Relaxed structures: Ia-3 Pr2O3(110) on R-3 CaSnO3(10-14)

1 cell of Pr2O3(110) on 2 of CaSnO3(10-14), with [1-11] along [3-2-1-1]; the film is strained by +2.6% and −1.9% in the plane and −0.1% along its normal. The learned potential PET-MAD placed the film on the substrate, for up to three pairs of terminations. DFT then relaxed up to 6 Å on each side of the interface, with the rest of the substrate held and the rest of the film rigid, and the same atoms of each slab alone.

The interface (28 Ca, 144 O, 40 Pr and 28 Sn atoms), relaxed in r2SCAN+rVV10:
240
Lattice="5.5036 8.1387 0 -5.5036 8.1387 0 0 0 53.76" pbc="T T F"
O -1.672 8.349 7.039
O 3.832 8.349 7.039
O -0.439 5.6 7.663
O -4.594 9.422 7.749
O 0.91 9.422 7.749
O -0.439 13.739 7.663
Sn -0.077 7.565 8.008
Sn -0.077 15.704 8.008
Ca -0.016 3.33 8.119
Ca -0.016 11.469 8.119
Ca -2.586 5.326 8.423
Ca 2.918 5.326 8.423
Sn -2.774 9.041 8.56
Sn 2.73 9.041 8.56
O -2.141 11.053 8.761
O 3.362 11.053 8.761
O -3.751 7.175 8.891
O 1.753 7.175 8.891
O -1.174 8.088 9.657
O 4.33 8.088 9.657
O 1.128 4.163 9.889
O 1.128 12.302 9.889
O -1.799 5.09 10.615
O -3.414 9.437 10.564
O 2.09 9.437 10.564
O -1.799 13.229 10.615
Sn -2.76 11.345 10.83
Sn 2.743 11.345 10.83
Ca -2.766 7.132 11.097
Ca 2.737 7.132 11.097
Ca 0.01 0.783 11.363
Ca 0.01 8.922 11.363
Sn 0.004 4.688 11.54
Sn 0.004 12.827 11.54
O -0.96 2.817 11.749
O -0.96 10.956 11.749
O 0.659 6.604 11.854
O 0.659 14.743 11.854
O 1.628 3.707 12.5
O 1.628 11.846 12.5
O -1.628 7.909 12.881
O 3.876 7.909 12.881
O -0.666 5.008 13.541
O -0.666 13.147 13.541
O -4.542 8.81 13.602
O 0.962 8.81 13.602
Sn 0 6.93 13.832
Sn 0 15.069 13.832
Ca 0 2.704 14.028
Ca 0 10.842 14.028
Ca -2.752 4.496 14.331
Ca 2.752 4.496 14.331
Sn -2.752 8.408 14.527
Sn 2.752 8.408 14.527
O -3.713 6.528 14.757
O 1.79 6.528 14.757
O -2.086 10.33 14.818
O 3.418 10.33 14.818
O -1.124 7.429 15.478
O 4.38 7.429 15.478
O 1.124 3.492 15.859
O 1.124 11.631 15.859
O -3.418 8.73 16.518
O 2.086 8.73 16.518
O -1.79 4.393 16.58
O -1.79 12.531 16.58
Sn -2.752 10.652 16.809
Sn 2.752 10.652 16.809
Ca -2.752 6.425 17.006
Ca 2.752 6.425 17.006
Ca 0 0.079 17.309
Ca 0 8.217 17.309
Sn 0 3.991 17.505
Sn 0 12.13 17.505
O -0.962 2.111 17.735
O -0.962 10.25 17.735
O 0.666 5.913 17.796
O 0.666 14.052 17.796
O 1.628 3.012 18.456
O 1.628 11.151 18.456
O -1.628 7.213 18.837
O 3.876 7.213 18.837
O -0.666 4.313 19.496
O -0.666 12.451 19.496
O -4.542 8.114 19.557
O 0.962 8.114 19.557
Sn 0 6.234 19.787
Sn 0 14.373 19.787
Ca 0 2.008 19.983
Ca 0 10.147 19.983
Ca -2.752 11.939 20.286
Ca 2.752 11.939 20.286
Sn -2.752 7.713 20.483
Sn 2.752 7.713 20.483
O -3.713 5.833 20.712
O 1.79 5.833 20.712
O -2.086 9.634 20.774
O 3.418 9.634 20.774
O -1.124 6.734 21.433
O 4.379 6.734 21.433
O 1.124 2.796 21.814
O 1.124 10.935 21.814
O -1.778 3.695 22.515
O -3.402 8.042 22.468
O 2.086 8.04 22.478
O -1.786 11.83 22.516
Sn -2.74 9.964 22.759
Sn 2.753 9.965 22.77
Ca -2.746 5.707 23.002
Ca 2.785 5.729 22.999
Ca -0.012 7.534 23.227
Ca 0.025 15.643 23.173
Sn 0.005 3.309 23.437
Sn 0.005 11.432 23.444
O -0.918 1.396 23.598
O 0.604 13.373 23.636
O 0.657 5.246 23.668
O -0.934 9.555 23.66
O -3.838 10.466 24.417
O 1.684 10.494 24.43
O -1.619 6.511 24.783
O 3.849 6.52 24.845
O -0.654 3.576 25.443
O -0.716 11.758 25.434
O -4.464 7.405 25.466
Sn 0.021 5.558 25.615
Sn 0.008 13.705 25.604
Ca -0.022 1.258 25.669
O 1.018 7.432 25.733
Ca 0.093 9.553 25.828
Ca -2.748 11.007 26.391
Sn -2.756 6.892 26.547
O 1.773 13.089 26.473
O 1.735 4.939 26.564
Sn 2.819 6.862 26.679
Ca 2.888 10.967 26.696
O -1.777 8.689 26.843
O 3.75 8.687 26.881
O -1.03 5.948 27.33
O -0.969 14.04 27.399
O 0.903 10.332 27.981
O 1.461 2.246 28.231
O -3.801 6.937 28.346
O 1.961 6.841 28.544
Pr -0.077 7.985 28.525
Pr 0.462 12.585 28.61
O -1.414 2.849 28.711
Pr 0.299 4.383 28.678
Pr -0.05 0.485 28.793
O -0.517 6.117 30.007
O -1.29 12.463 30.15
O -1.172 8.773 30.369
Pr -2.756 10.496 30.448
Pr -2.684 6.689 30.46
O 3.829 8.374 30.481
Pr 2.798 10.495 30.566
O 1.659 12.7 30.6
Pr 2.751 6.201 30.729
O 1.357 4.196 30.818
O -4.215 8.593 30.828
O -1.23 2.67 32.315
Pr -0.058 12.327 32.302
O -1.703 6.501 32.535
Pr 5.133 8.539 32.55
O 1.306 10.281 32.473
O 1.345 6.837 32.57
Pr -0.332 8.54 32.562
O -1.697 10.659 32.633
O -1.196 14.416 32.643
Pr -0.038 4.795 32.655
O -4.211 8.485 34.214
Pr 2.699 10.836 34.307
O 1.158 12.787 34.321
O 1.631 4.362 34.415
Pr -2.803 6.528 34.522
Pr 2.701 6.533 34.521
O 3.777 8.702 34.627
O -1.26 8.411 34.725
Pr -2.8 10.36 34.738
O -1.391 4.58 34.827
Pr -0.031 0.189 36.279
O 1.109 6.749 36.346
O 4.11 6.235 36.45
O 1.589 10.517 36.365
Pr 0.289 4.516 36.495
Pr 0.252 12.664 36.511
O -3.912 6.616 36.648
O -1.392 10.914 36.557
O 1.121 2.247 36.654
Pr -0.065 8.822 36.728
O -1.383 4.405 38.177
Pr 2.665 6.787 38.255
O 4.238 8.719 38.275
O -1.724 8.418 38.38
Pr -2.803 10.594 38.482
Pr 2.7 10.599 38.483
O 1.63 4.637 38.585
Pr -2.764 6.27 38.706
O 1.163 12.479 38.686
O 1.283 8.654 38.785
Pr -0.035 4.235 40.234
O 3.81 6.447 40.317
O -1.22 10.812 40.309
O 1.294 2.144 40.407
O -4.213 6.828 40.511
Pr -0.388 8.543 40.466
Pr 5.146 8.535 40.453
O -1.684 2.538 40.599
O -1.21 6.308 40.617
Pr -0.069 12.871 40.684
O 1.287 8.497 42.18
O 1.141 4.606 42.282
Pr -2.804 10.821 42.278
O 1.619 12.503 42.4
Pr -2.826 6.533 42.468
Pr 2.685 6.504 42.459
O -1.736 8.693 42.547
O 4.243 8.397 42.688
Pr 2.686 10.354 42.653
O -1.385 12.714 42.754
Pr -0.088 8.325 44.266
O 1.564 2.364 44.38
O -1.408 6.273 44.385
O -4.345 6.75 44.395
Pr 0.165 4.459 44.49
O -1.479 2.682 44.646
O 1.576 6.525 44.602
Pr 0.25 12.67 44.551
O 1.131 10.401 44.655
Pr -0.154 0.578 44.849
O -1.509 12.672 46.077
Pr -2.826 6.834 46.219
O -1.313 8.779 46.16
O 3.445 8.396 46.343
Pr -2.871 10.55 46.417
Pr 2.577 10.573 46.383
O 1.948 12.73 46.414
O 1.126 4.376 46.599
Pr 2.581 6.177 46.603
O -4.176 8.659 46.657

The strained slab of Ia-3 Pr2O3(110) alone (60 O and 40 Pr atoms), relaxed in r2SCAN+rVV10:
100
Lattice="5.5036 8.1387 0 -5.5036 8.1387 0 0 0 32" pbc="T T F"
O 1.655 2.455 6.927
Pr 0.041 8.195 6.963
O -1.272 6.258 7.093
O 0.865 14.85 7.075
Pr 0.341 4.469 7.168
Pr 0.342 12.625 7.212
O 1.597 6.668 7.279
O 0.963 10.361 7.279
Pr 0.055 0.775 7.365
O -1.201 2.825 7.398
Pr -2.813 6.757 8.713
O -1.333 12.571 8.687
O -1.206 8.668 8.807
O 3.826 8.419 8.965
Pr 2.704 10.523 8.961
Pr -2.727 10.601 8.967
O 1.618 12.736 9.087
O 1.231 4.338 9.272
Pr 2.782 6.308 9.268
O -4.19 8.732 9.301
O -1.715 6.427 10.848
Pr -0.016 12.357 10.83
O -1.206 2.672 10.884
Pr -0.35 8.543 11.023
Pr 5.135 8.588 11.035
O 1.293 10.276 10.997
O 1.316 6.848 11.069
O -1.658 10.69 11.15
Pr -0.05 4.736 11.241
O -1.164 14.443 11.192
O -4.185 8.481 12.695
Pr 2.725 10.832 12.788
O 1.185 12.782 12.803
O 1.657 4.358 12.897
Pr -2.776 6.524 13.003
Pr 2.727 6.529 13.002
O 3.803 8.698 13.108
O -1.234 8.407 13.206
Pr -2.774 10.356 13.219
O -1.365 4.575 13.309
Pr -0.004 0.184 14.761
O 1.135 6.745 14.828
O 1.615 10.513 14.846
O 4.136 6.231 14.931
Pr 0.315 4.512 14.977
O -1.366 10.91 15.039
Pr 0.279 12.66 14.993
O 1.147 2.243 15.135
O -3.886 6.611 15.129
Pr -0.039 8.818 15.209
O -1.357 4.401 16.658
Pr 2.691 6.783 16.736
O 4.264 8.714 16.756
O -1.698 8.414 16.862
Pr -2.777 10.59 16.963
Pr 2.726 10.595 16.964
O 1.657 4.633 17.066
Pr -2.738 6.266 17.188
O 1.189 12.475 17.167
O 1.309 8.65 17.266
Pr -0.009 4.231 18.715
O 3.836 6.443 18.798
O -1.194 10.808 18.79
O 1.32 2.14 18.888
Pr -0.362 8.539 18.948
Pr 5.172 8.531 18.934
O -4.187 6.824 18.992
O -1.658 2.534 19.08
O -1.184 6.304 19.099
Pr -0.043 12.867 19.165
O 1.313 8.493 20.661
O 1.167 4.602 20.763
Pr -2.778 10.817 20.759
Pr -2.8 6.528 20.949
Pr 2.711 6.5 20.941
O 1.645 12.498 20.881
O -1.709 8.689 21.029
Pr 2.712 10.35 21.135
O 4.269 8.393 21.17
O -1.359 12.71 21.235
Pr -0.062 8.321 22.747
O 1.59 2.36 22.861
O -1.382 6.269 22.866
O -4.319 6.746 22.876
Pr 0.191 4.455 22.971
Pr 0.276 12.666 23.033
O -1.453 2.678 23.128
O 1.602 6.521 23.083
O 1.157 10.397 23.136
Pr -0.128 0.574 23.331
O -1.287 8.774 24.641
O -1.483 12.668 24.559
Pr -2.8 6.83 24.701
O 3.471 8.392 24.825
Pr -2.845 10.546 24.899
Pr 2.603 10.569 24.865
O 1.974 12.726 24.895
O 1.153 4.372 25.081
Pr 2.608 6.172 25.084
O -4.15 8.655 25.139

The interface (28 Ca, 144 O, 40 Pr and 28 Sn atoms), relaxed in r2SCAN+rVV10:
240
Lattice="5.5036 8.1387 0 -5.5036 8.1387 0 0 0 53.76" pbc="T T F"
O -1.672 8.349 7.02
O 3.832 8.349 7.02
O -0.439 5.6 7.644
O -0.439 13.739 7.644
O -4.594 9.422 7.73
O 0.91 9.422 7.73
Sn -0.077 7.565 7.989
Sn -0.077 15.704 7.989
Ca -0.016 3.33 8.1
Ca -0.016 11.469 8.1
Ca -2.586 5.326 8.404
Ca 2.918 5.326 8.404
Sn -2.774 9.041 8.541
Sn 2.73 9.041 8.541
O -2.141 11.053 8.741
O 3.362 11.053 8.741
O -3.751 7.175 8.872
O 1.753 7.175 8.872
O -1.174 8.088 9.638
O 4.33 8.088 9.638
O 1.128 4.163 9.869
O 1.128 12.302 9.869
O -3.414 9.437 10.545
O 2.09 9.437 10.545
O -1.799 5.09 10.596
O -1.799 13.229 10.596
Sn -2.76 11.345 10.811
Sn 2.743 11.345 10.811
Ca -2.766 7.132 11.077
Ca 2.737 7.132 11.077
Ca 0.01 0.783 11.344
Ca 0.01 8.922 11.344
Sn 0.004 4.688 11.521
Sn 0.004 12.827 11.521
O -0.96 2.817 11.73
O -0.96 10.956 11.73
O 0.659 6.604 11.835
O 0.659 14.743 11.835
O 1.628 3.707 12.481
O 1.628 11.846 12.481
O -1.628 7.909 12.862
O 3.876 7.909 12.862
O -0.666 5.008 13.521
O -0.666 13.147 13.521
O -4.542 8.81 13.583
O 0.962 8.81 13.583
Sn 0 6.93 13.813
Sn 0 15.069 13.813
Ca 0 2.704 14.009
Ca 0 10.842 14.009
Ca -2.752 4.496 14.312
Ca 2.752 4.496 14.312
Sn -2.752 8.408 14.508
Sn 2.752 8.408 14.508
O -3.713 6.528 14.738
O 1.79 6.528 14.738
O -2.086 10.33 14.799
O 3.418 10.33 14.799
O -1.124 7.429 15.459
O 4.38 7.429 15.459
O 1.124 3.492 15.84
O 1.124 11.631 15.84
O -3.418 8.73 16.499
O 2.086 8.73 16.499
O -1.79 4.393 16.561
O -1.79 12.531 16.561
Sn -2.752 10.652 16.79
Sn 2.752 10.652 16.79
Ca -2.752 6.425 16.986
Ca 2.752 6.425 16.986
Ca 0 0.079 17.29
Ca 0 8.217 17.29
Sn 0 3.991 17.486
Sn 0 12.13 17.486
O -0.962 2.111 17.715
O -0.962 10.25 17.715
O 0.666 5.913 17.777
O 0.666 14.052 17.777
O 1.628 3.012 18.436
O 1.628 11.151 18.436
O -1.628 7.213 18.817
O 3.876 7.213 18.817
O -0.666 4.313 19.477
O -4.542 8.114 19.538
O 0.962 8.114 19.538
O -0.666 12.451 19.477
Sn 0 6.234 19.768
Sn 0 14.373 19.768
Ca 0 2.008 19.964
Ca 0 10.147 19.964
Ca -2.752 11.939 20.267
Ca 2.752 11.939 20.267
Sn -2.752 7.713 20.463
Sn 2.752 7.713 20.463
O -3.713 5.833 20.693
O 1.79 5.833 20.693
O -2.086 9.634 20.755
O 3.418 9.634 20.755
O -1.124 6.734 21.414
O 4.379 6.734 21.414
O 1.124 2.796 21.795
O 1.124 10.935 21.795
O 2.074 8.047 22.448
O -1.775 3.686 22.481
O -3.395 8.041 22.46
O -1.783 11.834 22.515
Sn 2.751 9.966 22.739
Sn -2.743 9.966 22.764
Ca -2.719 5.704 22.964
Ca 2.744 5.724 22.972
Ca -0.009 7.525 23.207
Ca 0.022 15.635 23.16
Sn 0.007 3.303 23.413
Sn 0.015 11.447 23.429
O -0.924 1.389 23.56
O -0.918 9.561 23.643
O 0.658 13.383 23.639
O 0.605 5.236 23.651
O -3.856 10.474 24.426
O 1.705 10.517 24.408
O -1.682 6.495 24.81
O 3.848 6.485 24.771
O -0.728 3.584 25.398
O -0.655 11.758 25.425
O 0.986 7.363 25.515
Sn -0.046 5.54 25.613
O -4.511 7.477 25.565
Sn 0.031 13.733 25.589
Ca -0.17 1.289 25.653
Ca 0.148 9.485 25.77
Ca -2.551 11.048 26.452
O 1.67 4.891 26.556
Sn 2.689 6.831 26.573
Sn -2.723 6.962 26.578
Ca 2.826 11.079 26.618
O 1.713 13.161 26.599
O 3.566 8.647 26.778
O -1.753 8.77 26.804
O -1.052 14.108 27.284
O -1.033 5.99 27.398
O 1.065 10.403 27.957
O 1.703 6.909 28.439
O -3.675 7.14 28.352
O -0.963 2.541 28.506
Pr 5.261 8.097 28.627
Pr 0.263 4.507 28.722
O -1.878 11.142 28.716
Pr -0.044 12.496 28.682
Pr -0.027 8.521 28.779
O -0.732 14.499 29.952
Pr 2.871 10.849 30.285
O -1.303 4.915 30.456
Pr -3.07 6.602 30.544
O -4.501 8.871 30.485
O 1.638 4.45 30.584
Pr 2.544 6.617 30.716
O -1.416 8.335 30.658
O 1.573 8.862 30.685
O 1.289 12.488 30.655
Pr -2.76 10.441 30.79
O -1.57 2.438 32.328
Pr 0.013 4.389 32.387
O -1.072 10.898 32.444
O 4.083 6.787 32.495
Pr 0.034 0.548 32.634
Pr 0.012 8.737 32.581
O 1.063 6.55 32.687
O -3.923 6.793 32.739
Pr -0.021 13.047 32.752
O 1.405 2.533 32.913
O -1.119 4.737 34.44
Pr 2.726 6.948 34.356
O -1.592 8.51 34.431
O 1.398 9.04 34.53
Pr -2.424 10.78 34.589
Pr 3.049 10.787 34.576
O 1.401 12.495 34.634
O 4.375 8.646 34.722
O -1.602 13.014 34.74
Pr -2.743 6.451 34.806
O 1.399 2.699 36.256
Pr -0.007 8.486 36.349
O 1.533 6.536 36.363
O -4.443 6.821 36.458
Pr -0.01 4.656 36.564
Pr -0.01 12.79 36.563
O -1.086 10.621 36.669
Pr -0.012 0.824 36.78
O -1.552 2.772 36.767
O -1.421 6.604 36.87
Pr -2.782 10.995 38.321
O 1.102 8.805 38.407
O 1.583 12.574 38.389
Pr -3.101 6.668 38.538
O -1.419 13.088 38.492
Pr 2.439 6.659 38.553
O 4.084 8.409 38.599
O 1.1 4.568 38.69
O -3.933 8.937 38.696
Pr 2.756 10.5 38.77
O -1.429 6.779 40.219
O -1.547 10.604 40.317
Pr 0.026 12.535 40.297
O -1.089 2.766 40.423
Pr -0.009 0.59 40.524
Pr -0.008 8.724 40.525
O 1.061 14.685 40.627
Pr -0.048 4.914 40.748
O 1.528 6.843 40.728
O 1.408 10.668 40.827
Pr -2.757 6.927 42.334
O 3.897 8.522 42.391
O -1.118 12.879 42.404
O -4.103 9.026 42.474
Pr -2.459 10.757 42.518
Pr 3.05 10.782 42.538
O 1.417 4.373 42.562
O -1.584 4.865 42.676
Pr 2.744 6.444 42.718
O -1.083 8.632 42.691
Pr -0.046 0.402 44.339
O -3.988 6.576 44.346
O 1.419 10.91 44.305
O 1.137 6.782 44.523
O -1.141 2.496 44.621
Pr 0.014 4.596 44.601
Pr -0.041 12.807 44.594
Pr 0.023 8.935 44.825
O -1.59 10.86 44.757
O 4.051 6.639 44.917
O -1.567 5.024 46.194
O 1.781 4.444 46.349
O -4.359 8.914 46.318
Pr 2.683 11.094 46.28
Pr -3.08 6.685 46.468
Pr 2.41 6.688 46.452
O -1.489 8.475 46.48
O 1.881 8.876 46.525
O 1.085 12.775 46.627
Pr -2.79 10.439 46.663

The strained slab of Ia-3 Pr2O3(110) alone (60 O and 40 Pr atoms), relaxed in r2SCAN+rVV10:
100
Lattice="5.5036 8.1387 0 -5.5036 8.1387 0 0 0 32" pbc="T T F"
O -3.977 6.576 6.942
O 1.358 10.891 6.883
Pr 0.022 0.209 7.03
O 0.713 6.837 7.171
Pr 0.042 12.763 7.224
O -0.819 2.436 7.275
Pr 0.077 4.64 7.264
Pr 0.026 9.076 7.395
O -1.502 10.981 7.439
O 4.157 6.693 7.557
Pr 2.819 10.968 8.704
O 1.56 4.452 8.931
O -1.373 4.924 8.963
Pr 2.35 6.734 9.02
O -4.41 8.745 8.961
Pr -3.033 6.688 9.062
O -1.436 8.457 9.191
O 1.536 8.985 9.197
O 1.128 12.716 9.225
Pr -2.743 10.497 9.314
O 4.042 6.785 10.777
O -1.572 2.466 10.855
Pr -0.007 4.384 10.877
O -1.092 10.922 10.985
Pr -0.035 0.574 11.09
Pr -0.019 8.747 11.09
O 1.03 6.558 11.165
O -3.969 6.843 11.273
Pr -0.036 13.068 11.292
O 1.379 2.55 11.389
Pr 2.716 6.945 12.832
O -1.129 4.734 12.916
O -1.603 8.507 12.907
O 1.387 9.037 13.005
Pr -2.435 10.777 13.065
Pr 3.039 10.784 13.051
O 1.39 12.491 13.11
O 4.365 8.642 13.197
O -1.613 13.011 13.216
Pr -2.754 6.448 13.282
O 1.388 2.696 14.732
O 1.522 6.533 14.839
Pr -0.018 8.483 14.825
O -4.454 6.818 14.933
Pr -0.021 4.652 15.04
Pr -0.021 12.787 15.039
O -1.097 10.617 15.145
O -1.563 2.769 15.242
Pr -0.023 0.821 15.255
O -1.432 6.601 15.345
Pr -2.793 10.992 16.797
O 1.091 8.802 16.883
O 1.572 12.571 16.864
Pr -3.112 6.665 17.013
Pr 2.428 6.656 17.029
O -1.43 13.084 16.968
O 4.073 8.406 17.075
O 1.089 4.565 17.166
O -3.944 8.934 17.172
Pr 2.746 10.497 17.246
O -1.44 6.776 18.695
O -1.558 10.601 18.793
Pr 0.015 12.532 18.773
O -1.099 2.763 18.898
Pr -0.02 0.587 19
Pr -0.019 8.72 19
O 1.05 14.682 19.102
Pr -0.059 4.911 19.224
O 1.517 6.84 19.204
O 1.398 10.665 19.303
Pr -2.768 6.924 20.809
O 3.886 8.519 20.866
O -4.114 9.023 20.95
O -1.129 12.876 20.88
O 1.407 4.37 21.038
Pr -2.47 10.754 20.994
Pr 3.039 10.779 21.014
O -1.595 4.861 21.151
Pr 2.733 6.441 21.193
O -1.093 8.629 21.166
Pr -0.057 0.399 22.815
O -3.999 6.573 22.821
O 1.409 10.907 22.781
O 1.126 6.779 22.999
O -1.152 2.493 23.097
Pr 0.004 4.592 23.076
Pr -0.052 12.804 23.069
O -1.6 10.857 23.233
Pr 0.013 8.932 23.301
O 4.04 6.636 23.393
O -1.578 5.021 24.669
O 1.77 4.44 24.825
O -4.37 8.91 24.794
Pr 2.672 11.091 24.756
Pr -3.091 6.682 24.944
Pr 2.399 6.685 24.927
O -1.5 8.472 24.956
O 1.87 8.873 25
Pr -2.8 10.436 25.138
O 1.074 12.772 25.103
